Relaxed structures from a DFT study of an interstitial O2 molecule in amorphous In-Ga-Zn oxide (In:Ga:Zn = 4:1:1)

They can include metastable forms and reference structures, such as a clean host or a free molecule. Learned potentials proposed many of the starting structures, and made any amorphous part.

A periodic cell (Ga12In48O104Zn12, charge -2), relaxed in HSE06:
176
Lattice="13.1555 0 0 0 13.1555 0 0 0 13.1555" pbc="T T T"
O 1.066 0.609 0.203
In 3.566 7.38 0.194
O 4.879 3.381 0.387
In 8.807 3.723 0.429
In 7.147 6.93 0.449
O 9.616 11.12 0.594
O 2.404 5.644 0.745
Ga 11.446 1.525 0.789
In 5.945 1.617 0.866
O 2.449 11.513 0.865
O 9.637 1.784 1.015
In 2.957 0.452 1.142
O 12.136 5.328 1.24
In 10.551 6.716 1.243
O 0.715 8.206 1.222
O 11.62 12.912 1.241
In 0.374 11.974 1.293
O 5.407 10.956 1.427
O 7.454 0.15 1.546
O 8.878 7.961 1.594
In 3.533 4.159 1.67
O 7.373 3.033 1.801
In 3.63 10.027 1.937
In 0.726 6.229 1.992
O 9.704 4.731 2.063
O 6.481 5.942 2.091
O 12.095 2.525 2.215
O 3.82 7.966 2.174
O 2.725 2.324 2.296
O 4.768 0.52 2.409
In 10.387 11.487 2.506
Ga 11.531 4.241 2.602
O 12.312 10.705 2.603
In 8.586 1.496 2.837
O 1.255 0.058 2.93
In 6.353 12.053 2.877
O 11.779 7.336 2.996
In 0.808 2.248 3.213
O 0.826 4.403 3.174
In 7.767 4.812 3.188
In 0.027 8.913 3.159
In 5.148 6.938 3.382
O 2.042 10.09 3.4
O 8.491 10.936 3.357
O 3.921 5.078 3.509
O 6.309 8.699 3.459
In 8.365 8.742 3.472
O 10.121 0.029 3.824
O 1.557 7.08 3.836
In 3.83 1.592 3.995
O 7.319 0.389 4.178
O 8.725 6.519 4.236
O 8.406 3.112 4.338
O 11.199 4.684 4.396
O 5.362 11.098 4.439
O 5.393 2.785 4.483
In 1.698 11.905 4.55
In 2.162 5.142 4.671
In 10.774 6.912 4.74
O 10.088 8.923 4.745
O 6.319 5.59 4.761
O 12.74 2.019 4.908
Zn 8.615 12.279 4.917
In 2.46 8.683 5
In 11.724 0.291 5.094
O 2.266 2.718 5.069
O 3.233 0.038 5.159
Ga 5.828 9.434 5.246
O 4.516 7.991 5.29
Ga 5.143 4.326 5.446
O 0.159 8.801 5.42
O 12.974 11.856 5.428
Zn 9.524 4.132 5.484
In 7.015 1.936 5.611
O 7.477 8.568 5.71
Ga 7.456 6.697 5.791
In 12.481 3.832 5.933
O 2.664 10.601 5.989
O 0.785 5.231 6.178
In 4.611 12.04 6.209
O 3.764 5.181 6.333
Zn 12.662 10.232 6.549
O 8.676 1.173 6.615
In 9.203 9.418 6.554
O 8.689 11.468 6.622
O 8.551 5.461 6.668
O 11.433 6.564 6.693
O 5.818 0.549 6.829
Ga 1.88 2.055 6.75
In 0.351 7.147 6.797
O 2.428 7.628 6.79
O 6.163 3.531 6.865
O 5.532 10.3 6.945
O 10.678 3.644 6.97
Ga 4.213 6.959 6.968
O 11.282 0.236 7.106
O 6.158 6.747 7.309
O 0.374 2.868 7.511
O 1.524 0.441 7.562
O 11.011 9.96 7.605
Zn 10.121 1.908 7.681
Zn 10.373 11.785 7.742
Ga 2.41 10.688 7.807
O 3.272 2.657 7.885
Zn 12.983 12.861 7.962
In 7.653 13.07 7.979
In 10.2 5.478 8.083
O 0.627 10.827 8.139
In 7.05 4.934 8.226
O 8.905 8.178 8.174
O 3.649 12.053 8.221
In 5.285 2.001 8.342
In 3.071 4.576 8.627
O 3.858 6.5 8.821
O 0.489 7.376 8.838
Zn 7.127 7.904 8.894
O 3.294 9.48 8.88
O 7.204 1.663 9.036
In 5.079 10.603 9.065
O 8.788 4.482 9.216
Ga 0.232 3.213 9.287
O 9.143 12.118 9.282
In 2.515 0.38 9.416
O 5.581 3.899 9.388
O 6.528 12.096 9.417
O 10.388 1.662 9.539
In 10.446 8.756 9.469
O 1.228 4.761 9.62
O 11.993 12.293 9.581
In 2.273 7.935 9.736
O 11.864 4.129 9.779
O 10.598 6.653 9.77
O 6.638 9.48 9.83
O 6.907 6.307 10.014
O 4.296 1.228 10.093
In 12.555 6.138 10.103
Ga 10.473 13.135 10.132
O 0.941 1.788 10.241
In 0.109 10.785 10.29
Ga 7.86 10.884 10.259
O 12.12 9.104 10.54
O 1.724 12.109 10.648
Zn 7.668 2.411 10.685
O 3.548 4.411 10.737
O 5.994 3.68 10.768
In 5.003 5.951 10.774
O 9.306 9.836 10.845
Zn 10.818 2.938 10.926
Zn 8.587 5.398 10.896
Zn 5.636 13.078 11.105
O 1.51 9.331 11.215
O 4.633 11.304 11.193
O 3.051 6.912 11.364
O 9.072 3.35 11.628
In 4.054 2.658 11.726
In 1.846 5.128 11.809
O 0.248 6.473 11.9
O 7.333 11.537 11.94
O 10.217 13.102 11.91
In 2.737 10.869 11.963
O 6.976 1.175 12.125
Ga 0.713 1.877 12.107
O 12.066 2.259 12.367
O 1.994 3.146 12.506
In 12.977 8.584 12.475
In 5.813 10.259 12.646
O 5.328 6.478 12.729
O 12.887 10.849 12.666
Zn 11.222 11.703 12.73
O 4.317 0.807 12.771
O 8.689 5.774 12.796
O 7.213 8.789 12.779
In 9.221 9.263 12.875
In 8.439 12.976 12.925
O 10.976 8.154 12.997
O 3.877 9.389 12.995
